Relaxed point defects in MgNb4O10 (P1)

Each is one defect in a periodic cell, named by the atoms that it adds and removes. Nearby atoms may have rearranged, and its site needn't be the most stable one. Unless it was free, the lattice is the bulk crystal's, which may come from another functional.

Mo in place of one Nb atom (Mg5MoNb19O50, charge +1), loosely relaxed in r2SCAN:
75
Lattice="7.4833 1.5726 6.2622 2.5916 -7.1868 -6.2938 7.6394 4.0335 -6.2729" pbc="T T T"
O 9.261 -2.491 -10.423
O 11.101 -0.619 -9.202
Nb 10.049 -2.531 -8.268
O 9.049 -4.062 -8.055
O 13.566 -1.276 -8.052
O 8.544 -1.301 -8.018
O 9.056 1.564 -8.049
O 6.921 -5.175 -6.651
O 12.005 0.443 -6.704
O 10.86 -2.242 -6.573
O 6.93 0.439 -6.645
O 5.807 -2.239 -6.54
Mg 12.681 -1.558 -6.309
Mg 7.628 -1.548 -6.28
O 8.501 -3.069 -5.361
O 13.553 -3.073 -5.369
O 14.039 -0.445 -5.26
O 8.507 2.548 -5.34
O 3.956 -6.043 -5.234
O 8.998 -0.442 -5.245
Nb 2.576 -4.688 -4.954
Nb 7.626 -4.696 -4.955
Nb 12.659 0.911 -4.962
Nb 7.624 0.92 -4.94
Nb 5.066 -1.997 -4.499
Nb 10.132 -1.973 -4.548
Nb 15.173 -1.977 -4.547
Nb 10.133 3.631 -4.525
O 10.995 -3.874 -4.167
O 6.639 -0.946 -4.167
O 11.697 -0.927 -4.185
O 10.991 1.734 -4.159
O 5.936 -3.852 -4.142
O 5.958 1.743 -4.138
O 8.378 -4.729 -2.961
O 13.426 0.873 -2.961
O 9.016 -1.817 -2.874
O 14.061 -1.83 -2.869
O 3.352 0.857 -2.94
O 8.373 0.866 -2.933
O 4.003 -1.879 -2.824
O 9.027 3.801 -2.847
Mo 4.962 -3.707 -2.372
Nb 9.957 -3.698 -2.392
Nb 4.918 1.906 -2.367
Nb 9.959 1.904 -2.375
Nb 14.995 1.904 -2.389
Nb 2.408 -0.935 -1.982
Nb 7.455 -0.939 -2.006
Nb 12.507 -0.933 -1.994
Nb 12.516 4.68 -2.001
O 6.404 -2.513 -1.858
O 11.491 -2.47 -1.815
O 10.976 0.265 -1.754
O 11.481 3.159 -1.802
O 5.928 0.246 -1.738
O 9.37 -3.585 -0.385
O 9.389 2.001 -0.363
O 3.212 -0.671 -0.283
O 8.254 -0.689 -0.301
O 13.295 4.959 -0.288
Mg 10.07 -5.584 -0.021
Mg 5.026 0.023 0.004
Mg 10.079 0.018 -0.017
O 5.915 -1.501 0.91
O 10.959 -1.492 0.908
O 6.415 1.137 1.028
O 11.459 1.107 1.039
Nb 10.07 2.496 1.339
Nb 7.536 -0.402 1.727
O 8.419 -2.292 2.136
O 4.071 0.641 2.103
O 9.112 0.627 2.115
O 6.431 -0.245 3.414
O 8.373 1.838 4.534

Mo in place of one Nb atom (Mg5MoNb19O50, atomic moments summing to 0.9 μB), loosely relaxed in r2SCAN:
75
Lattice="7.4833 1.5726 6.2622 2.5916 -7.1868 -6.2938 7.6394 4.0335 -6.2729" pbc="T T T"
O 9.256 -2.505 -10.444
O 11.008 -0.688 -9.22
Nb 10.069 -2.492 -8.272
O 9.061 -4.039 -8.08
O 13.578 -1.286 -8.069
O 9.068 1.563 -8.069
O 8.526 -1.31 -8.006
O 6.937 -5.173 -6.652
O 11.984 0.44 -6.674
O 10.874 -2.235 -6.57
O 6.923 0.439 -6.637
O 5.801 -2.239 -6.532
Mg 2.597 -7.172 -6.29
Mg 7.622 -1.559 -6.27
Mg 12.692 -1.538 -6.335
O 8.531 -3.072 -5.385
O 13.554 -3.056 -5.387
O 3.958 -6.065 -5.256
O 14.038 -0.442 -5.254
O 8.508 2.528 -5.337
O 8.984 -0.458 -5.234
Nb 7.66 -4.692 -4.958
Nb 12.657 0.917 -4.967
Nb 2.579 -4.702 -4.932
Nb 7.609 0.904 -4.926
Mo 5.068 -1.988 -4.55
Nb 10.143 -1.977 -4.541
Nb 15.164 -1.982 -4.548
Nb 10.135 3.625 -4.528
O 11.013 -3.869 -4.167
O 6 -3.802 -4.181
O 11.694 -0.918 -4.167
O 6.62 -0.963 -4.131
O 5.948 1.736 -4.14
O 11.002 1.736 -4.148
O 8.397 -4.73 -2.962
O 4.023 -1.791 -2.855
O 9.024 -1.831 -2.87
O 14.066 -1.817 -2.863
O 3.346 0.896 -2.924
O 8.385 0.872 -2.935
O 13.428 0.877 -2.947
O 9.028 3.788 -2.849
Nb 9.979 -3.691 -2.39
Nb 4.96 -3.632 -2.446
Nb 4.935 1.919 -2.358
Nb 9.966 1.912 -2.373
Nb 14.999 1.911 -2.379
Nb 2.436 -0.93 -1.999
Nb 7.469 -0.934 -1.988
Nb 12.513 -0.922 -1.989
Nb 12.51 4.69 -2
O 11.507 -2.466 -1.8
O 11.496 3.152 -1.8
O 6.484 -2.483 -1.75
O 5.939 0.267 -1.729
O 10.973 0.264 -1.737
O 9.388 -3.584 -0.39
O 9.399 2.011 -0.365
O 3.222 -0.673 -0.281
O 8.288 -0.674 -0.284
O 13.305 4.953 -0.291
Mg 5.036 0.026 0.005
Mg 10.102 0.021 0.014
O 5.917 -1.486 0.925
O 10.97 -1.493 0.97
O 6.431 1.132 1.028
O 11.476 1.134 1.06
Nb 10.096 2.495 1.337
Nb 7.548 -0.415 1.738
O 8.395 -2.308 2.121
O 9.122 0.635 2.1
O 4.067 0.652 2.099
O 6.436 -0.24 3.415
O 8.382 1.832 4.527

Mo in place of one Nb atom (Mg5MoNb19O50, charge -1), loosely relaxed in r2SCAN:
75
Lattice="7.4833 1.5726 6.2622 2.5916 -7.1868 -6.2938 7.6394 4.0335 -6.2729" pbc="T T T"
O 9.249 -2.519 -10.45
O 10.982 -0.704 -9.227
Nb 10.068 -2.483 -8.279
O 9.068 -4.041 -8.091
O 13.579 -1.293 -8.088
O 9.067 1.546 -8.057
O 8.51 -1.324 -7.997
O 6.948 -5.178 -6.659
O 11.99 0.442 -6.685
O 10.884 -2.24 -6.58
O 6.91 0.428 -6.631
O 5.781 -2.253 -6.517
Mg 12.697 -1.536 -6.353
Mg 7.6 -1.556 -6.256
O 8.536 -3.065 -5.407
O 13.552 -3.062 -5.4
O 3.959 -6.071 -5.262
O 14.038 -0.45 -5.259
O 8.5 2.523 -5.344
O 8.987 -0.455 -5.239
Nb 7.676 -4.69 -4.957
Nb 12.655 0.906 -4.977
Nb 2.578 -4.711 -4.935
Nb 7.61 0.896 -4.922
Nb 15.16 -1.998 -4.552
Mo 5.057 -2.031 -4.516
Nb 10.144 -1.99 -4.548
Nb 10.138 3.618 -4.535
O 11.028 -3.869 -4.162
O 6.047 -3.818 -4.184
O 11.695 -0.926 -4.17
O 11 1.727 -4.157
O 6.639 -1.001 -4.127
O 5.944 1.719 -4.139
O 8.393 -4.741 -2.954
O 4.005 -1.785 -2.852
O 9.035 -1.829 -2.868
O 14.063 -1.828 -2.866
O 3.34 0.895 -2.917
O 8.381 0.873 -2.938
O 13.427 0.869 -2.947
O 9.021 3.778 -2.858
Nb 4.968 -3.608 -2.488
Nb 9.983 -3.691 -2.399
Nb 4.932 1.915 -2.353
Nb 9.969 1.914 -2.378
Nb 14.999 1.909 -2.374
Nb 2.425 -0.932 -2.003
Nb 7.469 -0.935 -1.989
Nb 12.515 -0.926 -1.986
Nb 12.51 4.696 -2.003
O 11.513 -2.474 -1.793
O 11.5 3.147 -1.806
O 6.513 -2.485 -1.737
O 5.935 0.259 -1.724
O 10.973 0.26 -1.74
O 9.378 -3.6 -0.391
O 9.403 2.005 -0.375
O 3.218 -0.678 -0.275
O 8.297 -0.678 -0.279
O 13.305 4.941 -0.291
Mg 10.077 -5.6 -0.034
Mg 5.031 0.029 0.012
Mg 10.11 0.019 0.011
O 5.912 -1.489 0.925
O 10.946 -1.504 0.951
O 6.447 1.125 1.026
O 11.484 1.123 1.086
Nb 10.105 2.478 1.335
Nb 7.547 -0.427 1.734
O 8.394 -2.319 2.124
O 4.076 0.638 2.084
O 9.125 0.626 2.101
O 6.437 -0.246 3.412
O 8.371 1.826 4.521

Mo in place of one Nb atom (Mg5MoNb19O50, charge -3), loosely relaxed in r2SCAN:
75
Lattice="7.4833 1.5726 6.2622 2.5916 -7.1868 -6.2938 7.6394 4.0335 -6.2729" pbc="T T T"
O 9.263 -2.504 -10.48
O 10.976 -0.722 -9.22
Nb 10.08 -2.463 -8.282
O 9.124 -4.049 -8.161
O 8.522 -1.306 -8.055
O 13.52 -1.369 -7.989
O 9.088 1.55 -8.023
O 11.971 0.448 -6.656
O 7.084 -5.056 -6.591
O 10.882 -2.264 -6.587
O 5.767 -2.234 -6.592
O 6.905 0.469 -6.649
Mg 7.566 -1.488 -6.361
Mg 12.638 -1.534 -6.216
O 8.49 -3.023 -5.662
O 13.578 -3.063 -5.387
O 3.976 -6.047 -5.279
O 8.5 2.56 -5.334
O 8.937 -0.435 -5.223
O 14.035 -0.438 -5.219
Nb 2.582 -4.693 -4.972
Nb 7.599 0.924 -4.923
Nb 12.637 0.911 -4.941
Mo 7.824 -4.575 -4.782
Nb 9.985 -2.125 -4.58
Nb 5.096 -2.04 -4.548
Nb 15.179 -2.007 -4.509
Nb 10.158 3.646 -4.534
O 11.087 -3.901 -4.169
O 11.639 -0.992 -4.21
O 10.965 1.729 -4.159
O 6.171 -3.813 -4.064
O 6.637 -0.933 -4.123
O 5.935 1.719 -4.099
O 14.029 -1.835 -2.861
O 3.375 0.88 -2.91
O 8.348 0.891 -2.919
O 13.401 0.875 -2.945
O 9.045 3.804 -2.861
O 8.313 -4.855 -2.802
O 4.012 -1.846 -2.849
O 8.975 -1.828 -2.841
Nb 9.906 -3.699 -2.485
Nb 4.96 -3.698 -2.411
Nb 9.949 1.928 -2.375
Nb 14.999 1.94 -2.415
Nb 4.922 1.953 -2.249
Nb 12.429 -0.963 -2.044
Nb 2.432 -0.93 -1.999
Nb 7.431 -0.918 -1.969
Nb 12.487 4.668 -1.931
O 11.479 -2.512 -1.786
O 10.905 0.238 -1.757
O 11.507 3.073 -1.795
O 6.476 -2.475 -1.717
O 5.904 0.262 -1.647
O 9.35 -3.604 -0.39
O 9.392 2.014 -0.359
O 3.247 -0.629 -0.285
O 8.25 -0.65 -0.259
O 13.32 4.905 -0.238
Mg 10.08 -5.574 -0.056
Mg 10.063 0.048 0.016
Mg 5.016 0.179 0.136
O 10.94 -1.491 0.868
O 5.859 -1.453 0.954
O 11.486 1.126 1.033
O 6.503 1.24 1.172
Nb 10.121 2.486 1.36
Nb 7.513 -0.403 1.754
O 8.443 -2.29 2.125
O 9.173 0.594 2.123
O 4.092 0.67 2.081
O 6.406 -0.265 3.449
O 8.375 1.817 4.497

Mo in place of one Nb atom (Mg5MoNb19O50, charge -2, atomic moments summing to 0.9 μB), loosely relaxed in r2SCAN:
75
Lattice="7.4833 1.5726 6.2622 2.5916 -7.1868 -6.2938 7.6394 4.0335 -6.2729" pbc="T T T"
O 9.263 -2.492 -10.47
O 11.01 -0.713 -9.242
Nb 10.082 -2.475 -8.29
O 9.12 -4.046 -8.163
O 8.534 -1.296 -8.057
O 9.077 1.557 -8.059
O 13.526 -1.371 -7.982
O 6.908 0.464 -6.658
O 11.981 0.454 -6.657
O 7.085 -5.061 -6.609
O 10.879 -2.254 -6.596
O 5.773 -2.232 -6.597
Mg 7.577 -1.493 -6.364
Mg 12.639 -1.534 -6.209
O 8.491 -3.018 -5.643
O 13.594 -3.06 -5.398
O 3.966 -6.052 -5.285
O 8.515 2.554 -5.347
O 8.943 -0.43 -5.228
O 14.046 -0.435 -5.223
Nb 2.566 -4.704 -4.991
Nb 7.606 0.929 -4.935
Nb 12.655 0.919 -4.944
Mo 7.813 -4.578 -4.796
Nb 10.003 -2.108 -4.583
Nb 5.109 -2.025 -4.563
Nb 15.188 -2.005 -4.514
Nb 10.16 3.649 -4.536
O 11.097 -3.892 -4.187
O 11.653 -0.983 -4.219
O 10.979 1.733 -4.167
O 6.122 -3.832 -4.085
O 6.637 -0.93 -4.133
O 5.946 1.723 -4.104
O 13.417 0.885 -2.952
O 4.014 -1.857 -2.868
O 8.973 -1.835 -2.855
O 14.034 -1.835 -2.869
O 3.38 0.87 -2.923
O 8.354 0.891 -2.93
O 9.049 3.803 -2.865
O 8.303 -4.84 -2.815
Nb 9.914 -3.706 -2.503
Nb 4.959 -3.712 -2.397
Nb 9.949 1.917 -2.388
Nb 15.002 1.928 -2.41
Nb 4.923 1.946 -2.264
Nb 12.436 -0.97 -2.049
Nb 2.449 -0.927 -2.005
Nb 7.43 -0.924 -1.978
Nb 12.5 4.669 -1.931
O 11.475 -2.508 -1.795
O 10.921 0.243 -1.767
O 11.512 3.092 -1.819
O 6.474 -2.484 -1.733
O 5.904 0.258 -1.662
O 9.355 -3.608 -0.406
O 9.411 2.016 -0.377
O 8.262 -0.654 -0.276
O 3.245 -0.635 -0.297
O 13.337 4.906 -0.247
Mg 10.101 -5.583 -0.08
Mg 10.079 0.038 0.005
Mg 5.017 0.166 0.123
O 10.954 -1.504 0.888
O 5.889 -1.448 0.945
O 11.495 1.122 1.018
O 6.493 1.228 1.14
Nb 10.13 2.495 1.339
Nb 7.534 -0.387 1.742
O 8.418 -2.287 2.107
O 9.164 0.61 2.091
O 4.092 0.67 2.067
O 6.42 -0.26 3.436
O 8.39 1.816 4.471

Mo in place of one Nb atom (Mg5MoNb19O50, charge +2, atomic moments summing to 2.8 μB), loosely relaxed in r2SCAN:
75
Lattice="7.4833 1.5726 6.2622 2.5916 -7.1868 -6.2938 7.6394 4.0335 -6.2729" pbc="T T T"
O 9.223 -2.483 -10.428
O 10.951 -0.701 -9.209
Nb 10.054 -2.535 -8.277
O 9.054 -4.057 -8.042
O 8.482 -1.326 -7.994
O 13.57 -1.343 -8.039
O 9.036 1.555 -8.05
O 6.959 -5.134 -6.696
O 5.816 -2.247 -6.61
O 10.81 -2.228 -6.573
O 6.905 0.432 -6.63
O 11.988 0.443 -6.647
Mg 2.634 -7.15 -6.321
Mg 12.618 -1.544 -6.299
Mg 7.626 -1.588 -6.235
O 13.556 -3.059 -5.434
O 8.51 -3.067 -5.285
O 14.082 -0.433 -5.315
O 8.479 2.539 -5.319
O 3.939 -6.046 -5.222
O 8.951 -0.41 -5.204
Nb 2.551 -4.668 -4.92
Nb 7.558 0.939 -4.882
Nb 12.582 0.971 -4.931
Mo 7.601 -4.688 -4.836
Nb 15.153 -1.862 -4.731
Nb 5.075 -1.985 -4.578
Nb 10.088 -1.981 -4.56
Nb 10.098 3.644 -4.524
O 11.03 -3.849 -4.164
O 11.743 -0.944 -4.207
O 10.958 1.731 -4.152
O 5.957 -3.887 -4.113
O 6.63 -0.918 -4.124
O 5.897 1.898 -4.082
O 14.167 -1.956 -2.98
O 13.467 0.853 -3.004
O 8.409 -4.721 -2.923
O 3.995 -1.846 -2.877
O 3.371 0.861 -2.929
O 8.349 0.897 -2.925
O 9.055 -1.785 -2.822
O 9.032 3.789 -2.824
Nb 4.914 -3.719 -2.394
Nb 9.98 -3.699 -2.389
Nb 9.937 1.888 -2.361
Nb 15.03 1.872 -2.299
Nb 4.915 1.859 -2.194
Nb 12.528 -0.937 -2.081
Nb 12.497 4.663 -2.055
Nb 7.463 -0.984 -2.004
Nb 2.436 -0.946 -2.002
O 6.464 -2.499 -1.768
O 11.554 -2.471 -1.826
O 11.003 0.245 -1.78
O 11.533 3.124 -1.841
O 5.896 0.241 -1.699
O 9.385 -3.593 -0.374
O 9.414 2.014 -0.365
O 3.195 -0.671 -0.281
O 8.249 -0.63 -0.28
O 13.33 4.951 -0.306
Mg 10.101 0.028 -0.037
Mg 4.987 0.035 0.076
O 5.898 -1.493 0.925
O 10.943 -1.504 0.892
O 11.465 1.12 1.02
O 6.408 1.16 1.037
Nb 10.099 2.521 1.349
Nb 7.519 -0.295 1.651
O 8.365 -2.204 2.149
O 4.079 0.632 2.082
O 9.11 0.65 2.106
O 6.465 -0.314 3.378
O 8.405 1.842 4.506

Sc in place of one Mg atom (Mg4Nb20O50Sc, charge +1), loosely relaxed in r2SCAN:
75
Lattice="7.4833 1.5726 6.2622 2.5916 -7.1868 -6.2938 7.6394 4.0335 -6.2729" pbc="T T T"
O 9.258 -2.528 -10.487
O 10.979 -0.69 -9.228
Nb 10.056 -2.513 -8.272
O 9.042 -4.046 -8.08
O 9.047 1.578 -8.059
O 8.528 -1.308 -8.036
O 13.549 -1.324 -8.035
O 11.969 0.441 -6.652
O 6.921 -5.177 -6.641
O 5.823 -2.238 -6.562
O 10.854 -2.24 -6.573
O 6.923 0.456 -6.64
Mg 7.642 -1.557 -6.302
Mg 12.668 -1.55 -6.288
O 8.514 -3.059 -5.369
O 13.54 -3.066 -5.367
O 8.995 -0.442 -5.256
O 8.534 2.52 -5.31
O 3.963 -6.052 -5.239
O 14.036 -0.443 -5.243
Nb 7.63 -4.68 -4.954
Nb 12.664 0.918 -4.95
Nb 2.579 -4.636 -4.89
Nb 7.599 0.883 -4.922
Nb 5.106 -1.979 -4.548
Nb 10.129 -1.968 -4.548
Nb 15.134 -1.997 -4.526
Nb 10.158 3.612 -4.49
O 5.958 -3.873 -4.16
O 10.989 -3.854 -4.18
O 6.665 -0.934 -4.159
O 11.697 -0.932 -4.169
O 5.947 1.731 -4.13
O 10.993 1.725 -4.14
O 8.381 -4.725 -2.946
O 4 -1.828 -2.87
O 9.022 -1.808 -2.868
O 3.346 0.874 -2.932
O 8.366 0.867 -2.932
O 13.417 0.881 -2.943
O 14.053 -1.827 -2.85
O 9.025 3.78 -2.837
Nb 4.942 -3.691 -2.378
Nb 9.951 -3.667 -2.418
Nb 4.915 1.907 -2.353
Nb 9.94 1.891 -2.371
Nb 14.984 1.908 -2.383
Nb 2.47 -0.959 -2.003
Nb 7.459 -0.931 -1.976
Nb 12.488 -0.936 -1.996
Nb 12.469 4.657 -2.022
O 6.462 -2.485 -1.791
O 11.491 -2.481 -1.792
O 11.488 3.121 -1.804
O 5.924 0.25 -1.728
O 10.959 0.255 -1.742
O 9.385 -3.588 -0.363
O 9.37 2.012 -0.366
O 3.213 -0.673 -0.275
O 8.264 -0.673 -0.278
O 13.249 4.918 -0.281
Sc 10.08 -5.583 -0.055
Mg 5.031 0.028 0.013
Mg 10.074 0.034 -0.004
O 5.915 -1.487 0.929
O 10.96 -1.481 0.9
O 6.412 1.138 1.039
O 11.453 1.136 1.024
Nb 10.07 2.489 1.334
Nb 7.528 -0.389 1.744
O 8.394 -2.292 2.123
O 4.079 0.642 2.124
O 9.112 0.637 2.106
O 6.432 -0.229 3.434
O 8.4 1.844 4.48

Sc in place of one Mg atom (Mg4Nb20O50Sc, charge -1), loosely relaxed in r2SCAN:
75
Lattice="7.4833 1.5726 6.2622 2.5916 -7.1868 -6.2938 7.6394 4.0335 -6.2729" pbc="T T T"
O 9.259 -2.529 -10.488
O 10.901 -0.808 -9.058
Nb 10.04 -2.535 -8.203
O 9.042 -4.099 -8.076
O 13.562 -1.339 -8.096
O 8.49 -1.362 -7.984
O 9.055 1.561 -8.01
O 11.949 0.427 -6.663
O 6.935 -5.186 -6.638
O 5.835 -2.248 -6.572
O 6.929 0.458 -6.637
O 10.87 -2.269 -6.522
Mg 12.684 -1.54 -6.349
Mg 7.606 -1.546 -6.226
O 8.553 -3.053 -5.392
O 13.521 -3.05 -5.364
O 14.028 -0.447 -5.263
O 8.504 2.539 -5.267
O 4.036 -6.009 -5.179
O 8.994 -0.437 -5.216
Nb 12.633 0.899 -4.987
Nb 7.68 -4.678 -4.946
Nb 7.566 0.864 -4.895
Nb 2.782 -4.533 -4.73
Nb 4.969 -2.102 -4.573
Nb 10.132 -1.981 -4.5
Nb 15.135 -1.984 -4.521
Nb 10.164 3.602 -4.479
O 6.085 -3.875 -4.161
O 6.624 -0.967 -4.176
O 11.696 -0.917 -4.163
O 10.971 -3.873 -4.137
O 5.912 1.721 -4.127
O 10.991 1.714 -4.134
O 13.444 0.867 -2.955
O 8.407 -4.748 -2.93
O 3.295 0.889 -2.904
O 8.35 0.871 -2.917
O 3.941 -1.821 -2.845
O 8.994 -1.821 -2.838
O 14.057 -1.817 -2.846
O 9.008 3.769 -2.815
Nb 4.901 -3.684 -2.488
Nb 9.925 1.9 -2.379
Nb 15.006 1.888 -2.376
Nb 9.943 -3.65 -2.342
Nb 4.886 1.911 -2.349
Nb 7.384 -0.96 -2.009
Nb 2.431 -0.945 -1.977
Nb 12.492 -0.911 -1.99
Nb 12.485 4.663 -2.027
O 11.546 -2.488 -1.85
O 6.446 -2.509 -1.751
O 10.961 0.278 -1.759
O 11.491 3.119 -1.806
O 5.865 0.239 -1.735
O 9.339 2.041 -0.372
O 9.503 -3.528 -0.315
O 8.199 -0.65 -0.298
O 13.251 4.931 -0.278
O 3.203 -0.679 -0.242
Mg 9.995 0.111 -0.068
Sc 10.046 -5.486 0.046
Mg 5.022 0.036 0.033
O 10.922 -1.392 0.634
O 5.895 -1.498 0.934
O 6.449 1.128 1.037
O 11.402 1.171 1.062
Nb 10.054 2.498 1.351
Nb 7.532 -0.426 1.731
O 4.11 0.614 2.109
O 9.083 0.639 2.135
O 8.499 -2.259 2.162
O 6.435 -0.27 3.423
O 8.355 1.833 4.546

Ti in place of one Mg atom (Mg4Nb20O50Ti, charge +2), loosely relaxed in r2SCAN:
75
Lattice="7.4833 1.5726 6.2622 2.5916 -7.1868 -6.2938 7.6394 4.0335 -6.2729" pbc="T T T"
O 9.273 -2.523 -10.479
O 10.997 -0.691 -9.232
Nb 10.042 -2.531 -8.269
O 9.037 -4.061 -8.083
O 9.071 1.524 -8.075
O 8.521 -1.318 -8.038
O 13.583 -1.323 -8.025
O 11.984 0.424 -6.654
O 6.916 -5.192 -6.648
O 5.81 -2.238 -6.562
O 10.847 -2.242 -6.565
O 6.922 0.454 -6.64
Mg 12.672 -1.569 -6.29
Mg 7.632 -1.55 -6.296
O 8.505 -3.062 -5.375
O 13.574 -3.081 -5.382
O 8.443 2.623 -5.407
O 3.926 -6.065 -5.306
O 9.013 -0.431 -5.267
O 14.04 -0.46 -5.239
Nb 7.62 -4.68 -4.964
Nb 7.6 0.93 -4.94
Nb 12.67 0.909 -4.947
Nb 2.562 -4.595 -4.814
Nb 10.113 -1.951 -4.566
Nb 5.116 -1.963 -4.549
Nb 15.144 -1.996 -4.525
Nb 10.155 3.597 -4.505
O 5.959 -3.869 -4.167
O 10.972 -3.821 -4.159
O 6.679 -0.92 -4.179
O 11.687 -0.943 -4.168
O 10.974 1.724 -4.157
O 5.949 1.723 -4.133
O 8.384 -4.735 -2.952
O 8.383 0.885 -2.965
O 4.012 -1.838 -2.869
O 9.036 -1.84 -2.889
O 14.052 -1.837 -2.855
O 3.319 0.863 -2.909
O 13.408 0.872 -2.948
O 9.016 3.778 -2.852
Nb 4.982 -3.687 -2.362
Nb 4.902 1.893 -2.36
Nb 9.957 1.905 -2.363
Nb 14.968 1.899 -2.374
Nb 9.933 -3.706 -2.345
Nb 2.484 -1.015 -1.99
Nb 12.48 -0.955 -1.995
Nb 7.473 -0.909 -1.997
Nb 12.5 4.657 -2.006
O 6.484 -2.471 -1.803
O 11.481 -2.502 -1.772
O 11.51 3.129 -1.793
O 5.931 0.249 -1.741
O 10.957 0.251 -1.75
O 9.378 2.024 -0.357
O 9.357 -3.589 -0.329
O 3.227 -0.704 -0.27
O 8.267 -0.66 -0.292
O 13.393 4.979 -0.278
Ti 10.092 -5.444 -0.056
Mg 5.037 0.016 0.002
Mg 10.08 0.044 -0.006
O 5.916 -1.502 0.922
O 10.95 -1.478 0.911
O 6.402 1.129 1.036
O 11.441 1.138 1.045
Nb 10.056 2.498 1.356
Nb 7.521 -0.379 1.731
O 8.365 -2.297 2.121
O 4.049 0.64 2.136
O 9.092 0.649 2.136
O 6.419 -0.242 3.407
O 8.355 1.776 4.568

Ti in place of one Mg atom (Mg4Nb20O50Ti), loosely relaxed in r2SCAN:
75
Lattice="7.4833 1.5726 6.2622 2.5916 -7.1868 -6.2938 7.6394 4.0335 -6.2729" pbc="T T T"
O 9.252 -2.514 -10.464
O 10.944 -0.657 -9.219
Nb 10.015 -2.513 -8.251
O 9.046 -4.064 -8.042
O 8.49 -1.321 -7.975
O 13.531 -1.325 -8.025
O 11.991 0.43 -6.655
O 6.912 -5.18 -6.64
O 5.809 -2.222 -6.568
O 15.947 -2.169 -6.591
O 7.03 0.49 -6.582
O 10.841 -2.242 -6.541
Mg 12.66 -1.543 -6.269
Mg 7.609 -1.464 -6.193
O 8.406 2.662 -5.638
O 13.56 -3.077 -5.388
O 3.873 -6.009 -5.274
O 8.483 -3.047 -5.344
O 14.071 -0.456 -5.239
O 9.082 -0.398 -5.209
Nb 7.596 -4.685 -4.94
Nb 12.708 0.925 -4.941
Nb 2.524 -4.568 -4.828
Nb 7.769 1.01 -4.789
Nb 5.119 -1.948 -4.554
Nb 10.03 3.519 -4.554
Nb 10.127 -1.973 -4.543
Nb 15.145 -2.016 -4.536
O 5.922 -3.876 -4.171
O 10.972 -3.844 -4.156
O 11.721 -0.965 -4.186
O 6.683 -0.928 -4.202
O 11.098 1.734 -4.159
O 6.03 1.759 -4.098
O 8.362 -4.72 -2.945
O 14.06 -1.85 -2.858
O 4.011 -1.816 -2.881
O 9.009 -1.84 -2.873
O 3.34 0.87 -2.925
O 13.428 0.863 -2.933
O 8.967 3.806 -2.851
O 8.307 0.776 -2.812
Nb 9.926 1.942 -2.482
Nb 4.946 -3.682 -2.364
Nb 9.916 -3.678 -2.36
Nb 4.913 1.888 -2.355
Nb 14.949 1.918 -2.28
Nb 2.483 -0.976 -2.008
Nb 12.484 -0.936 -2.003
Nb 12.434 4.643 -2.036
O 1.462 -2.492 -1.858
Nb 7.457 -0.923 -1.931
O 6.468 -2.507 -1.803
O 11.48 -2.495 -1.783
O 10.963 0.253 -1.811
O 11.491 3.112 -1.755
O 5.891 0.21 -1.698
O 9.313 -3.524 -0.352
O 9.348 2.029 -0.377
O 3.227 -0.696 -0.293
O 8.283 -0.686 -0.248
Ti 10.054 -5.401 -0.074
Mg 10.086 0.066 -0.068
Mg 5.005 0.031 0.066
O 5.952 -1.484 0.901
O 10.926 -1.45 0.905
O 11.432 1.147 1.018
O 6.39 1.137 1.073
Nb 10.032 2.492 1.306
Nb 7.521 -0.391 1.78
O 4.017 0.588 2.143
O 9.089 0.672 2.129
O 8.339 -2.305 2.175
O 6.401 -0.239 3.444
O 8.349 1.815 4.569

Ga in place of one Mg atom (GaMg4Nb20O50, charge +1), loosely relaxed in r2SCAN:
75
Lattice="7.4833 1.5726 6.2622 2.5916 -7.1868 -6.2938 7.6394 4.0335 -6.2729" pbc="T T T"
O 9.253 -2.513 -10.444
O 10.995 -0.707 -9.252
Nb 10.054 -2.52 -8.272
O 9.039 -4.052 -8.073
O 9.057 1.554 -8.068
O 8.53 -1.306 -8.027
O 13.585 -1.315 -8.02
O 11.97 0.429 -6.654
O 6.915 -5.182 -6.643
O 5.816 -2.242 -6.556
O 10.859 -2.243 -6.575
O 6.915 0.447 -6.645
Mg 7.636 -1.551 -6.293
Mg 12.674 -1.558 -6.288
O 8.512 -3.059 -5.369
O 13.584 -3.07 -5.394
O 8.463 2.591 -5.386
O 3.932 -6.083 -5.294
O 8.991 -0.426 -5.249
O 14.039 -0.446 -5.245
Nb 7.626 -4.681 -4.958
Nb 12.666 0.91 -4.953
Nb 2.564 -4.653 -4.898
Nb 7.605 0.912 -4.945
Nb 5.1 -1.98 -4.534
Nb 10.128 -1.975 -4.546
Nb 15.156 -1.994 -4.526
Nb 10.156 3.615 -4.505
O 5.954 -3.873 -4.162
O 11.002 -3.864 -4.161
O 6.658 -0.922 -4.166
O 11.698 -0.936 -4.169
O 10.974 1.728 -4.158
O 5.945 1.731 -4.131
O 8.38 -4.728 -2.957
O 3.982 -1.832 -2.859
O 9.021 -1.814 -2.864
O 14.053 -1.829 -2.858
O 3.325 0.874 -2.915
O 8.374 0.891 -2.947
O 13.413 0.878 -2.947
O 9.026 3.782 -2.847
Nb 4.943 -3.698 -2.375
Nb 9.95 -3.679 -2.408
Nb 4.912 1.905 -2.355
Nb 9.951 1.904 -2.371
Nb 14.983 1.904 -2.386
Nb 2.442 -0.96 -1.984
Nb 7.461 -0.926 -1.988
Nb 12.488 -0.94 -1.994
Nb 12.515 4.672 -1.989
O 6.458 -2.474 -1.799
O 11.482 -2.48 -1.786
O 11.509 3.142 -1.797
O 5.925 0.254 -1.733
O 10.964 0.261 -1.743
O 9.37 -3.647 -0.361
O 9.378 2.021 -0.361
O 3.217 -0.686 -0.273
O 8.266 -0.67 -0.285
O 13.409 4.956 -0.279
Ga 10.094 -5.549 -0.022
Mg 5.033 0.024 0.005
Mg 10.076 0.036 -0.005
O 5.912 -1.493 0.923
O 10.942 -1.488 0.91
O 6.406 1.135 1.035
O 11.447 1.133 1.034
Nb 10.08 2.497 1.337
Nb 7.529 -0.391 1.737
O 8.384 -2.301 2.108
O 4.062 0.646 2.131
O 9.1 0.65 2.122
O 6.421 -0.242 3.409
O 8.327 1.809 4.58
